Relaxed crystal structures

Fe5CoB2 (Pmn21), relaxed in r2SCAN:
{"group": "Pmn2_1", "cell": {"a": 6.695, "b": 5.393, "c": 4.351}, "sites": [["Co", "2a", 0, 0.772, 0.875], ["Fe", "2a", 0, 0.2665, 0.6094], ["Fe", "4b", 0.1955, 0.9253, 0.3477], ["Fe", "4b", 0.1947, 0.423, 0.1525], ["B", "2a", 0, 0.6346, 0.4271], ["B", "2a", 0, 0.1299, 0.0685]]}

Fe5AlB2 (I4/mcm), relaxed in r2SCAN:
{"group": "I4/mcm", "cell": {"a": 5.607, "c": 10.377}, "sites": [["Fe", "4c", 0, 0, 0], ["Fe", "16l", 0.1656, 0.6656, 0.1348], ["Al", "4a", 0, 0, 0.25], ["B", "8h", 0.3795, 0.8795, 0]]}

Fe5IrB2 (Amm2), relaxed in r2SCAN:
{"group": "Amm2", "cell": {"a": 2.933, "b": 2.915, "c": 19.641}, "sites": [["B", "2a", 0, 0, 0.9755], ["B", "2b", 0.5, 0, 0.0245], ["Fe", "2a", 0, 0, 0.5595], ["Fe", "2b", 0.5, 0, 0.1365], ["Ir", "2a", 0, 0, 0.7144], ["Fe", "2b", 0.5, 0, 0.2938], ["Fe", "2a", 0, 0, 0.8647], ["Fe", "2b", 0.5, 0, 0.4418]]}

Fe5NiB2 (Amm2), relaxed in r2SCAN:
{"group": "Amm2", "cell": {"a": 2.929, "b": 2.869, "c": 18.914}, "sites": [["B", "2a", 0, 0, 0.975], ["B", "2b", 0.5, 0, 0.0267], ["Fe", "2a", 0, 0, 0.5624], ["Fe", "2b", 0.5, 0, 0.1422], ["Ni", "2a", 0, 0, 0.7129], ["Fe", "2b", 0.5, 0, 0.2869], ["Fe", "2a", 0, 0, 0.8598], ["Fe", "2b", 0.5, 0, 0.4402]]}

Fe5CoB2 (Pmmn), relaxed in r2SCAN:
{"group": "Pmmn", "origin": 2, "cell": {"a": 2.891, "b": 2.869, "c": 19.012}, "sites": [["Fe", "2a", 0.25, 0.25, 0.0419], ["B", "2a", 0.25, 0.25, 0.926], ["B", "2b", 0.25, 0.75, 0.1268], ["Fe", "2b", 0.25, 0.75, 0.8386], ["Fe", "2b", 0.25, 0.75, 0.2425], ["Co", "2b", 0.25, 0.75, 0.6864], ["Fe", "2b", 0.25, 0.75, 0.3874], ["Fe", "2b", 0.25, 0.75, 0.5367]]}

Fe5CoB2 (Pmmm), relaxed in r2SCAN:
{"group": "Pmmm", "cell": {"a": 2.896, "b": 2.86, "c": 19.192}, "sites": [["Co", "1a", 0, 0, 0], ["Fe", "2t", 0.5, 0.5, 0.0725], ["Fe", "2q", 0, 0, 0.1476], ["Fe", "2t", 0.5, 0.5, 0.2269], ["B", "2q", 0, 0, 0.2615], ["B", "2s", 0.5, 0, 0.3132], ["Fe", "2r", 0, 0.5, 0.3477], ["Fe", "2s", 0.5, 0, 0.4282], ["Co", "1g", 0, 0.5, 0.5]]}

Fe5CoB2 (I-4m2), relaxed in r2SCAN:
{"group": "I-4m2", "cell": {"a": 2.88, "c": 38.35}, "sites": [["Co", "2a", 0, 0, 0], ["Fe", "4e", 0, 0, 0.4638], ["Fe", "4e", 0, 0, 0.0738], ["Fe", "4e", 0, 0, 0.3866], ["B", "4e", 0, 0, 0.1307], ["B", "4f", 0, 0.5, 0.6566], ["Fe", "4f", 0, 0.5, 0.1738], ["Fe", "4f", 0, 0.5, 0.7141], ["Co", "2c", 0, 0.5, 0.25]]}
